Relaxed surfaces of Sr3S6Ag5 (P31m)

Miller indices refer to the conventional cell with roughly a = 7.4 Å, c = 6.9 Å. A slab's termination, or an adsorbate's site, needn't be the most stable one. Unless it was free, the lattice is the bulk crystal's, which may come from another functional.

A (2-1-11) slab (15 Ag, 18 S and 9 Sr atoms), relaxed in r2SCAN with the first 14 atoms held:
42
Lattice="10.126 0 0 1.9785 9.9308 0 0 0 23.906" pbc="T T F"
Ag 9.183 4.765 10.966
Ag 6.467 8.075 10.966
S 6.774 5.557 11.555
S 9.409 2.263 11.651
S 4.058 8.786 11.651
Sr 11.253 9.232 11.894
Sr 6.508 2.622 11.956
Sr 3.843 5.87 11.956
S 3.553 2.915 12.204
S 10.972 6.232 12.21
S 8.256 9.543 12.21
Ag 3.761 0.447 12.786
Ag 1.174 3.601 12.786
Ag 8.455 6.937 12.94
S 2.119 1.738 8.271
S 9.444 4.848 8.295
S 6.6 8.315 8.295
Ag 4.484 0.834 8.417
Ag 1.694 4.235 8.417
Sr 6.589 5.406 8.632
Sr 9.268 1.999 8.751
Sr 3.772 8.699 8.751
S 6.293 2.456 8.933
S 3.639 5.691 8.933
S 11.057 9.072 8.942
Ag 10.665 6.704 9.39
Ag 8.658 9.149 9.39
Ag 3.941 3.233 9.678
Ag 9.111 2.132 14.276
Ag 3.871 8.518 14.276
S 6.711 2.643 14.949
S 3.903 6.065 14.949
S 11.471 9.411 14.886
Sr 3.857 3.164 15.122
Sr 11.21 6.427 15.13
Sr 8.493 9.738 15.13
Ag 7.953 4.647 15.185
Ag 6.112 6.891 15.185
S 3.613 0.205 15.426
Ag 1.278 1.049 15.411
S 0.907 3.504 15.426
S 8.451 6.934 15.653

A (2-1-11) slab (15 Ag, 18 S and 9 Sr atoms), relaxed in r2SCAN with the first 22 atoms held:
42
Lattice="10.126 0 0 1.9785 9.9308 0 0 0 23.906" pbc="T T F"
S 2.119 1.738 7.021
S 9.444 4.848 7.045
S 6.6 8.315 7.045
Ag 4.484 0.834 7.167
Ag 1.694 4.235 7.167
Sr 6.589 5.406 7.382
Sr 9.268 1.999 7.501
Sr 3.772 8.699 7.501
S 6.293 2.456 7.683
S 3.639 5.691 7.683
S 11.057 9.072 7.692
Ag 10.665 6.704 8.14
Ag 8.658 9.149 8.14
Ag 3.941 3.233 8.428
Ag 9.183 4.765 9.716
Ag 6.467 8.075 9.716
S 6.774 5.557 10.305
S 9.409 2.263 10.401
S 4.058 8.786 10.401
Sr 11.253 9.232 10.644
Sr 6.508 2.622 10.706
Sr 3.843 5.87 10.706
S 3.567 2.927 10.966
S 10.943 6.25 10.972
S 8.268 9.511 10.972
Ag 3.78 0.449 11.555
Ag 1.179 3.62 11.555
Ag 8.373 6.87 11.828
Ag 9.12 2.141 13.022
Ag 3.882 8.526 13.022
S 11.478 9.417 13.638
S 6.722 2.649 13.702
S 3.911 6.075 13.702
Sr 3.868 3.173 13.881
Sr 11.216 6.436 13.887
Sr 8.504 9.742 13.887
Ag 7.962 4.652 13.974
Ag 6.118 6.9 13.974
S 3.621 0.213 14.185
Ag 1.284 1.053 14.162
S 0.916 3.51 14.185
S 8.456 6.938 14.488

A (2-1-11) slab with CO2H added as an adsorbate (15 Ag, 1 C, 1 H, 2 O, 18 S and 9 Sr atoms), relaxed in r2SCAN with the first 23 atoms held:
46
Lattice="10.126 0 0 1.9785 9.9308 0 0 0 23.906" pbc="T T F"
S 8.451 6.934 7.003
S 3.613 0.205 7.23
Ag 1.278 1.049 7.245
S 0.907 3.504 7.23
Sr 3.857 3.164 7.534
Ag 7.953 4.647 7.471
Sr 11.21 6.427 7.526
Ag 6.112 6.891 7.471
Sr 8.493 9.738 7.526
S 6.711 2.643 7.707
S 3.903 6.065 7.707
S 11.471 9.411 7.77
Ag 9.111 2.132 8.38
Ag 3.871 8.518 8.38
Ag 8.455 6.937 9.716
Ag 3.761 0.447 9.87
Ag 1.174 3.601 9.87
S 10.972 6.232 10.446
S 8.256 9.543 10.446
S 3.553 2.915 10.452
Sr 6.508 2.622 10.7
Sr 3.843 5.87 10.7
Sr 11.253 9.232 10.762
S 9.426 2.218 11.036
S 4.085 8.778 11.056
S 6.797 5.629 11.156
Ag 9.121 4.614 11.7
Ag 6.621 8.239 11.919
Ag 10.43 6.751 12.891
Ag 3.89 3.184 12.983
S 6.304 2.539 13.728
S 3.809 5.636 13.731
S 11.062 9.006 13.745
Ag 4.893 0.619 13.875
S 2.049 1.583 13.92
Sr 3.72 8.485 13.928
Sr 9.14 1.956 14.065
Sr 6.652 5.394 14.066
Ag 1.686 4.765 14.209
Ag 8.799 8.576 14.237
S 9.453 4.839 14.367
S 6.482 8.261 14.622
C 1.729 1.811 15.643
H 3.554 2.219 15.911
O 0.608 1.673 16.111
O 2.743 2.149 16.44

A (2-1-11) slab with CO2H added as an adsorbate (15 Ag, 1 C, 1 H, 2 O, 18 S and 9 Sr atoms), relaxed in r2SCAN with the first 22 atoms held:
46
Lattice="10.126 0 0 1.9785 9.9308 0 0 0 23.906" pbc="T T F"
S 2.119 1.738 7.021
S 9.444 4.848 7.045
S 6.6 8.315 7.045
Ag 4.484 0.834 7.167
Ag 1.694 4.235 7.167
Sr 6.589 5.406 7.382
Sr 9.268 1.999 7.501
Sr 3.772 8.699 7.501
S 6.293 2.456 7.683
S 3.639 5.691 7.683
S 11.057 9.072 7.692
Ag 10.665 6.704 8.14
Ag 8.658 9.149 8.14
Ag 3.941 3.233 8.428
Ag 9.183 4.765 9.716
Ag 6.467 8.075 9.716
S 6.774 5.557 10.305
S 9.409 2.263 10.401
S 4.058 8.786 10.401
Sr 11.253 9.232 10.644
Sr 6.508 2.622 10.706
Sr 3.843 5.87 10.706
Ag 3.772 0.591 10.896
S 3.561 2.996 11.047
S 10.951 6.271 10.98
S 8.234 9.536 11.022
Ag 1.131 3.632 11.622
Ag 8.391 6.857 11.83
Ag 3.623 8.516 12.854
Ag 9.106 2.033 12.953
S 6.702 2.658 13.706
S 3.93 6.18 13.716
S 11.497 9.426 13.696
Sr 11.223 6.426 13.899
Ag 6.223 6.575 13.904
Sr 8.579 9.718 13.944
Sr 3.849 3.332 14.001
Ag 8.252 4.49 14.074
S 0.868 3.544 14.241
Ag 1.292 1.07 14.276
S 8.49 6.893 14.489
S 3.636 0.201 14.716
C 4.406 1.152 15.949
O 4.088 2.263 16.345
O 5.539 0.551 16.423
H 5.962 1.198 17.011

A (2-1-11) slab (15 Ag, 18 S and 9 Sr atoms), relaxed in r2SCAN with the first 23 atoms held:
42
Lattice="10.126 0 0 1.9785 9.9308 0 0 0 23.906" pbc="T T F"
S 8.451 6.934 7.003
S 3.613 0.205 7.23
Ag 1.278 1.049 7.245
S 0.907 3.504 7.23
Sr 3.857 3.164 7.534
Ag 7.953 4.647 7.471
Sr 11.21 6.427 7.526
Ag 6.112 6.891 7.471
Sr 8.493 9.738 7.526
S 6.711 2.643 7.707
S 3.903 6.065 7.707
S 11.471 9.411 7.77
Ag 9.111 2.132 8.38
Ag 3.871 8.518 8.38
Ag 8.455 6.937 9.716
Ag 3.761 0.447 9.87
Ag 1.174 3.601 9.87
S 10.972 6.232 10.446
S 8.256 9.543 10.446
S 3.553 2.915 10.452
Sr 6.508 2.622 10.7
Sr 3.843 5.87 10.7
Sr 11.253 9.232 10.762
S 9.407 2.259 11.013
S 4.087 8.774 11.029
S 6.788 5.606 11.167
Ag 9.205 4.77 11.751
Ag 6.592 8.211 11.857
Ag 3.893 3.143 12.989
Ag 11.029 6.576 13.23
S 6.291 2.501 13.731
S 3.549 5.683 13.706
S 11.107 9.033 13.731
Sr 9.242 1.986 13.909
Ag 8.792 8.618 13.883
Sr 3.796 8.704 13.919
Sr 6.555 5.373 14.056
Ag 4.672 0.735 14.222
Ag 1.679 4.102 14.327
S 2.171 1.679 14.418
S 9.464 4.869 14.361
S 6.545 8.241 14.541

A (2-1-11) slab with CO2H added as an adsorbate (15 Ag, 1 C, 1 H, 2 O, 18 S and 9 Sr atoms), relaxed in r2SCAN with the first 22 atoms held:
46
Lattice="10.126 0 0 1.9785 9.9308 0 0 0 23.906" pbc="T T F"
S 2.119 1.738 7.021
S 9.444 4.848 7.045
S 6.6 8.315 7.045
Ag 4.484 0.834 7.167
Ag 1.694 4.235 7.167
Sr 6.589 5.406 7.382
Sr 9.268 1.999 7.501
Sr 3.772 8.699 7.501
S 6.293 2.456 7.683
S 3.639 5.691 7.683
S 11.057 9.072 7.692
Ag 10.665 6.704 8.14
Ag 8.658 9.149 8.14
Ag 3.941 3.233 8.428
Ag 9.183 4.765 9.716
Ag 6.467 8.075 9.716
S 6.774 5.557 10.305
S 9.409 2.263 10.401
S 4.058 8.786 10.401
Sr 11.253 9.232 10.644
Sr 6.508 2.622 10.706
Sr 3.843 5.87 10.706
S 3.594 2.923 10.985
S 10.942 6.233 10.982
S 8.262 9.521 10.974
Ag 3.846 0.47 11.502
Ag 1.234 3.578 11.507
Ag 8.39 6.97 11.789
Ag 9.158 2.505 13.046
Ag 3.637 8.461 12.953
S 6.764 2.694 13.563
S 11.473 9.35 13.645
S 3.934 6.075 13.708
Ag 7.57 4.868 13.863
Sr 11.177 6.372 13.921
S 3.552 0.002 14.012
Ag 6.009 7.322 14.04
Ag 1.238 1.026 14.061
Sr 3.973 3.139 14.192
S 1.037 3.454 14.185
Sr 8.576 9.872 14.307
S 8.395 6.997 14.419
O 4.631 2.477 16.383
O 6.067 0.759 16.48
C 5.366 1.664 16.993
H 5.4 1.754 18.094

A (2-1-11) slab with CO2H added as an adsorbate (15 Ag, 1 C, 1 H, 2 O, 18 S and 9 Sr atoms), relaxed in r2SCAN with the first 23 atoms held:
46
Lattice="10.126 0 0 1.9785 9.9308 0 0 0 23.906" pbc="T T F"
S 8.451 6.934 7.003
S 3.613 0.205 7.23
Ag 1.278 1.049 7.245
S 0.907 3.504 7.23
Sr 3.857 3.164 7.534
Ag 7.953 4.647 7.471
Sr 11.21 6.427 7.526
Ag 6.112 6.891 7.471
Sr 8.493 9.738 7.526
S 6.711 2.643 7.707
S 3.903 6.065 7.707
S 11.471 9.411 7.77
Ag 9.111 2.132 8.38
Ag 3.871 8.518 8.38
Ag 8.455 6.937 9.716
Ag 3.761 0.447 9.87
Ag 1.174 3.601 9.87
S 10.972 6.232 10.446
S 8.256 9.543 10.446
S 3.553 2.915 10.452
Sr 6.508 2.622 10.7
Sr 3.843 5.87 10.7
Sr 11.253 9.232 10.762
S 9.403 2.307 11.033
S 4.065 8.788 11.041
S 6.844 5.568 11.25
Ag 6.417 8.044 11.729
Ag 9.323 4.893 11.884
Ag 3.804 3.153 12.994
Ag 8.626 9.667 13.201
S 3.632 5.588 13.586
S 6.247 2.326 13.677
S 11.024 9.126 13.715
Sr 9.285 2.021 13.931
Ag 10.007 7.008 13.957
Ag 1.581 4.506 14.21
S 6.735 8.354 14.231
Sr 3.713 8.509 14.229
Ag 4.27 0.799 14.289
Sr 6.432 5.338 14.417
S 2.084 1.874 14.464
S 9.337 4.811 14.544
O 4.073 7.669 16.421
O 5.539 5.977 16.535
C 4.718 6.783 17.034
H 4.543 6.707 18.122

A (2-1-11) slab (15 Ag, 18 S and 9 Sr atoms), relaxed in r2SCAN with the first 22 atoms held:
42
Lattice="10.126 0 0 1.9785 9.9308 0 0 0 23.906" pbc="T T F"
S 2.119 1.738 7.021
S 9.444 4.848 7.045
S 6.6 8.315 7.045
Ag 4.484 0.834 7.167
Ag 1.694 4.235 7.167
Sr 6.589 5.406 7.382
Sr 9.268 1.999 7.501
Sr 3.772 8.699 7.501
S 6.293 2.456 7.683
S 3.639 5.691 7.683
S 11.057 9.072 7.692
Ag 10.665 6.704 8.14
Ag 8.658 9.149 8.14
Ag 3.941 3.233 8.428
Ag 9.183 4.765 9.716
Ag 6.467 8.075 9.716
S 6.774 5.557 10.305
S 9.409 2.263 10.401
S 4.058 8.786 10.401
Sr 11.253 9.232 10.644
Sr 6.508 2.622 10.706
Sr 3.843 5.87 10.706
S 3.579 2.921 10.973
S 10.942 6.239 10.984
S 8.278 9.53 10.952
Ag 3.785 0.44 11.537
Ag 1.199 3.599 11.531
Ag 8.38 6.909 11.803
Ag 3.651 8.473 12.946
Ag 9.134 2.465 13.054
S 6.721 2.677 13.693
S 3.95 6.071 13.721
S 11.468 9.353 13.657
Sr 3.88 3.145 13.887
Ag 7.536 4.877 13.869
Sr 11.181 6.369 13.911
Sr 8.552 9.783 13.863
Ag 1.236 1.02 14.096
Ag 5.997 7.386 14.062
S 3.616 0.12 14.154
S 1.013 3.466 14.237
S 8.397 7 14.45
